Relaxed surfaces of Sc3NZr (R-3m)

Miller indices refer to the conventional cell with roughly a = 3.2 Å, c = 126.8 Å. A slab's termination, or an adsorbate's site, needn't be the most stable one. Unless it was free, the lattice is the bulk crystal's, which may come from another functional.

A (0001) slab (8 N, 24 Sc and 8 Zr atoms), relaxed in r2SCAN:
40
Lattice="3.2342 0 0 -1.6171 2.8009 0 0 0 96.5226" pbc="T T F"
Sc 0 0 7.494
N 1.617 0.934 8.599
Sc 0 1.867 9.979
N 0 0 11.265
Sc 1.617 0.934 12.46
Sc 0 1.867 15.323
Sc 1.617 0.934 17.97
Sc 0 1.867 20.678
Zr 1.617 0.934 23.267
Zr 0 1.867 25.853
Zr 1.617 0.934 28.412
Zr 0 1.867 30.999
Sc 1.617 0.934 33.586
Sc 0 1.867 36.294
Sc 1.617 0.934 38.937
Sc 0 1.867 41.807
N 0 0 42.995
Sc 1.617 0.934 44.287
N 0 1.867 45.66
Sc 0 0 46.776
Sc 0 1.867 49.748
N 0 0 50.863
Sc 1.617 0.934 52.237
N 0 1.867 53.528
Sc 0 0 54.717
Sc 1.617 0.934 57.587
Sc 0 0 60.229
Sc 1.617 0.934 62.938
Zr 0 0 65.525
Zr 1.617 0.934 68.111
Zr 0 0 70.671
Zr 1.617 0.934 73.257
Sc 0 0 75.845
Sc 1.617 0.934 78.552
Sc 0 0 81.199
Sc 1.617 0.934 84.061
N 0 1.867 85.255
Sc 0 0 86.541
N 1.617 0.934 87.921
Sc 0 1.867 89.026
